Relaxed structures: Cd(0001) on MgF2(110) (rutile structure)

The metal film is strained to fit the substrate, and the learned potential PET-MAD placed it. DFT then relaxed the substrate's upper half and the film's two nearest planes, with the rest of the film rigid.

The interface (60 Cd, 72 F and 36 Mg atoms), relaxed in r2SCAN+rVV10:
168
Lattice="-6.5114 6.0764 0 -6.5114 -12.1528 0 0 0 31.1928" pbc="T T F"
F -9.766 -6.081 5.5
F -9.766 -3.042 5.5
F -3.255 -3.042 5.5
F -9.766 -0.004 5.5
F -3.255 -0.004 5.5
F -3.255 3.034 5.5
Mg -9.764 -7.599 6.635
Mg -9.764 -4.561 6.635
Mg -3.253 -4.561 6.635
Mg -9.764 -1.523 6.635
Mg -3.253 -1.523 6.635
Mg -3.253 1.515 6.635
F -7.736 -10.637 6.669
F -7.736 -7.599 6.669
F -5.281 -7.599 6.673
F -11.793 -4.56 6.673
F -7.736 -4.56 6.669
F -5.281 -4.56 6.673
F -7.736 -1.522 6.669
F -5.281 -1.522 6.673
F -1.224 -1.522 6.669
F -7.736 1.516 6.669
F -5.281 1.516 6.673
F -5.281 4.554 6.673
Mg -6.509 -9.118 6.85
Mg -6.509 -6.079 6.85
Mg -6.509 -3.041 6.85
Mg -6.509 -0.003 6.85
Mg -6.509 3.035 6.85
Mg -6.509 6.073 6.85
F -9.764 -6.079 8.052
F -9.764 -3.04 8.052
F -3.253 -3.04 8.052
F -9.764 -0.002 8.052
F -3.253 -0.002 8.052
F -3.253 3.036 8.052
F -6.511 -9.115 8.767
F -6.511 -6.077 8.767
F -6.511 -3.039 8.767
F -6.511 0 8.767
F -6.511 3.038 8.767
F -6.511 6.076 8.767
Mg -6.511 -10.634 10.04
F -11.052 -7.596 10.04
F -8.483 -7.596 10.04
Mg -6.511 -7.596 10.04
F -4.54 -7.596 10.04
Mg -9.767 -6.076 10.04
Mg -3.256 -6.076 10.04
F -11.052 -4.557 10.04
F -8.483 -4.557 10.04
Mg -6.511 -4.557 10.04
F -4.54 -4.557 10.04
Mg -9.767 -3.038 10.04
Mg -3.256 -3.038 10.04
F -8.483 -1.519 10.04
Mg -6.511 -1.519 10.04
F -4.54 -1.519 10.04
F -1.971 -1.519 10.04
Mg -3.256 0 10.04
F -8.483 1.519 10.04
Mg -6.511 1.519 10.04
F -4.54 1.519 10.04
F -1.971 1.519 10.04
Mg -3.256 3.038 10.04
Mg -6.511 4.557 10.04
F -6.511 -9.115 11.326
F -6.511 -6.075 11.326
F -6.511 -3.034 11.329
F -6.509 0 11.33
F -0.001 0.001 11.326
F -6.509 3.035 11.331
F -9.766 -6.073 12.015
F -9.764 -3.036 12.015
F -3.255 -3.036 12.014
F -9.759 -0.002 12.015
F -3.26 0.005 12.019
F -3.255 3.037 12.017
Mg -6.509 -9.111 13.27
Mg -13.018 -6.077 13.272
Mg -6.515 -6.07 13.273
Mg -6.512 -3.033 13.277
Mg -6.508 0.001 13.276
Mg -6.502 3.036 13.28
F -7.748 -10.631 13.389
Mg -9.762 -7.589 13.376
F -7.752 -7.594 13.38
F -5.271 -7.591 13.379
F -11.779 -4.556 13.383
Mg -9.768 -4.555 13.381
F -5.268 -4.55 13.373
Mg -3.257 -4.559 13.361
F -7.754 -4.549 13.385
Mg -9.772 -1.522 13.376
F -7.755 -1.512 13.399
F -5.263 -1.515 13.397
Mg -3.248 -1.516 13.366
F -1.237 -1.524 13.375
F -7.753 1.517 13.389
F -5.263 1.513 13.406
Mg -3.247 1.527 13.387
F -5.264 4.559 13.383
F -3.298 -6.07 14.549
F -3.249 -3.041 14.543
F -9.763 -9.102 14.558
F -9.756 -6.073 14.556
F -9.78 -3.033 14.554
F -3.209 -0.006 14.555
Cd -7.069 -6.827 17.027
Cd -4.042 -5.998 17.014
Cd -6.226 -3.987 17.009
Cd -3.188 -3.14 17.048
Cd -2.34 -0.288 17.018
Cd -6.672 3.742 16.998
Cd -7.958 -9.632 17.071
Cd -4.896 -8.845 17.056
Cd -10.146 -7.624 17.081
Cd -12.308 -5.588 17.063
Cd -8.386 -1.958 17.128
Cd -5.384 -1.137 17.076
Cd -7.529 0.893 17.072
Cd -9.252 -4.806 17.169
Cd -4.528 1.71 17.162
Cd -6.188 -10.091 19.797
Cd -8.349 -8.059 19.802
Cd -5.317 -7.257 19.785
Cd -10.535 -6.041 19.82
Cd -7.472 -5.232 19.794
Cd -4.455 -4.42 19.766
Cd -9.66 -3.203 19.834
Cd -6.619 -2.401 19.804
Cd -3.585 -1.578 19.78
Cd -0.548 -0.772 19.776
Cd -8.796 -0.362 19.816
Cd -5.77 0.436 19.817
Cd -2.712 1.257 19.804
Cd -7.926 2.475 19.789
Cd -4.903 3.28 19.818
Cd -7.935 -9.666 22.509
Cd -4.897 -8.856 22.509
Cd -10.106 -7.641 22.509
Cd -7.067 -6.831 22.509
Cd -4.028 -6.021 22.509
Cd -12.276 -5.616 22.509
Cd -9.237 -4.805 22.509
Cd -6.199 -3.995 22.509
Cd -3.16 -3.185 22.509
Cd -8.369 -1.97 22.509
Cd -5.331 -1.159 22.509
Cd -2.292 -0.349 22.509
Cd -7.501 0.866 22.509
Cd -4.462 1.676 22.509
Cd -6.633 3.702 22.509
Cd -6.199 -10.071 25.294
Cd -8.369 -8.046 25.294
Cd -5.331 -7.236 25.294
Cd -10.54 -6.021 25.294
Cd -7.501 -5.21 25.294
Cd -4.462 -4.4 25.294
Cd -9.672 -3.185 25.294
Cd -6.633 -2.375 25.294
Cd -3.594 -1.565 25.294
Cd -0.556 -0.754 25.294
Cd -8.803 -0.349 25.294
Cd -5.765 0.461 25.294
Cd -2.726 1.271 25.294
Cd -7.935 2.486 25.294
Cd -4.896 3.297 25.294

The substrate's slab alone (72 F and 36 Mg atoms), relaxed in r2SCAN+rVV10:
108
Lattice="-6.5114 6.0764 0 -6.5114 -12.1528 0 0 0 31.1928" pbc="T T F"
F -9.766 -6.081 5.5
F -9.766 -3.042 5.5
F -3.255 -3.042 5.5
F -9.766 -0.004 5.5
F -3.255 -0.004 5.5
F -3.255 3.034 5.5
Mg -9.764 -7.599 6.635
Mg -9.764 -4.561 6.635
Mg -3.253 -4.561 6.635
Mg -9.764 -1.523 6.635
Mg -3.253 -1.523 6.635
Mg -3.253 1.515 6.635
F -7.736 -10.637 6.669
F -7.736 -7.599 6.669
F -5.281 -7.599 6.673
F -11.793 -4.56 6.673
F -7.736 -4.56 6.669
F -5.281 -4.56 6.673
F -7.736 -1.522 6.669
F -5.281 -1.522 6.673
F -1.224 -1.522 6.669
F -7.736 1.516 6.669
F -5.281 1.516 6.673
F -5.281 4.554 6.673
Mg -6.509 -9.118 6.85
Mg -6.509 -6.079 6.85
Mg -6.509 -3.041 6.85
Mg -6.509 -0.003 6.85
Mg -6.509 3.035 6.85
Mg -6.509 6.073 6.85
F -9.764 -6.079 8.052
F -9.764 -3.04 8.052
F -3.253 -3.04 8.052
F -9.764 -0.002 8.052
F -3.253 -0.002 8.052
F -3.253 3.036 8.052
F -6.511 -9.115 8.767
F -6.511 -6.077 8.767
F -6.511 -3.039 8.767
F -6.511 0 8.767
F -6.511 3.038 8.767
F -6.511 6.076 8.767
Mg -6.511 -10.634 10.04
F -11.052 -7.596 10.04
F -8.483 -7.596 10.04
Mg -6.511 -7.596 10.04
F -4.54 -7.596 10.04
Mg -9.767 -6.076 10.04
Mg -3.256 -6.076 10.04
F -11.052 -4.557 10.04
F -8.483 -4.557 10.04
Mg -6.511 -4.557 10.04
F -4.54 -4.557 10.04
Mg -9.767 -3.038 10.04
Mg -3.256 -3.038 10.04
F -8.483 -1.519 10.04
Mg -6.511 -1.519 10.04
F -4.54 -1.519 10.04
F -1.971 -1.519 10.04
Mg -3.256 0 10.04
F -8.483 1.519 10.04
Mg -6.511 1.519 10.04
F -4.54 1.519 10.04
F -1.971 1.519 10.04
Mg -3.256 3.038 10.04
Mg -6.511 4.557 10.04
F -6.511 -9.115 11.314
F -6.511 -6.077 11.314
F -6.511 -3.039 11.314
F -6.511 -0.001 11.314
F 0 0 11.314
F -6.511 3.038 11.314
F -9.764 -6.079 12.028
F -9.764 -3.04 12.028
F -3.253 -3.04 12.028
F -9.764 -0.002 12.028
F -3.253 -0.002 12.028
F -3.253 3.036 12.028
Mg -6.507 -9.118 13.231
Mg -6.507 -6.079 13.231
Mg -6.507 -3.041 13.231
Mg -6.507 -0.003 13.231
Mg -6.507 3.035 13.231
Mg -6.507 6.073 13.231
F -7.734 -10.637 13.411
Mg -9.763 -7.6 13.445
F -7.734 -7.598 13.411
F -5.28 -7.599 13.408
F -11.792 -4.56 13.408
Mg -9.763 -4.562 13.445
F -7.734 -4.56 13.411
F -5.28 -4.56 13.408
Mg -3.252 -4.561 13.445
Mg -9.763 -1.523 13.445
F -7.734 -1.522 13.411
F -5.28 -1.522 13.408
Mg -3.252 -1.523 13.445
F -1.223 -1.522 13.411
F -7.734 1.516 13.411
F -5.28 1.516 13.408
Mg -3.252 1.515 13.445
F -5.28 4.554 13.408
F -9.764 -6.081 14.579
F -9.764 -3.043 14.579
F -3.253 -3.043 14.579
F -9.764 -0.004 14.579
F -3.253 -0.004 14.579
F -3.253 3.034 14.579

The strained film alone (60 Cd atoms), relaxed in r2SCAN+rVV10:
60
Lattice="-6.5114 6.0764 0 -6.5114 -12.1528 0 0 0 31.1928" pbc="T T F"
Cd -7.947 -9.639 17.033
Cd -4.908 -8.828 17.033
Cd -10.118 -7.613 17.033
Cd -7.079 -6.803 17.033
Cd -4.04 -5.993 17.033
Cd -12.288 -5.588 17.033
Cd -9.249 -4.777 17.033
Cd -6.211 -3.967 17.033
Cd -3.172 -3.157 17.033
Cd -8.381 -1.942 17.033
Cd -5.342 -1.132 17.033
Cd -2.304 -0.321 17.033
Cd -7.513 0.894 17.033
Cd -4.474 1.704 17.033
Cd -6.645 3.729 17.033
Cd -6.184 -10.089 19.758
Cd -8.355 -8.064 19.758
Cd -5.316 -7.254 19.758
Cd -10.525 -6.038 19.758
Cd -7.486 -5.228 19.758
Cd -4.448 -4.418 19.758
Cd -9.657 -3.203 19.758
Cd -6.618 -2.393 19.758
Cd -3.58 -1.582 19.758
Cd -0.541 -0.772 19.758
Cd -8.789 -0.367 19.758
Cd -5.75 0.443 19.758
Cd -2.711 1.253 19.758
Cd -7.92 2.468 19.758
Cd -4.882 3.279 19.758
Cd -7.935 -9.659 22.444
Cd -4.896 -8.849 22.444
Cd -10.105 -7.634 22.444
Cd -7.066 -6.823 22.444
Cd -4.028 -6.013 22.444
Cd -12.276 -5.608 22.444
Cd -9.237 -4.798 22.444
Cd -6.198 -3.988 22.444
Cd -3.16 -3.178 22.444
Cd -8.369 -1.962 22.444
Cd -5.33 -1.152 22.444
Cd -2.291 -0.342 22.444
Cd -7.501 0.873 22.444
Cd -4.462 1.683 22.444
Cd -6.632 3.709 22.444
Cd -6.198 -10.064 25.23
Cd -8.369 -8.039 25.23
Cd -5.33 -7.229 25.23
Cd -10.539 -6.013 25.23
Cd -7.501 -5.203 25.23
Cd -4.462 -4.393 25.23
Cd -9.671 -3.178 25.23
Cd -6.632 -2.367 25.23
Cd -3.594 -1.557 25.23
Cd -0.555 -0.747 25.23
Cd -8.803 -0.342 25.23
Cd -5.764 0.468 25.23
Cd -2.726 1.278 25.23
Cd -7.935 2.494 25.23
Cd -4.896 3.304 25.23
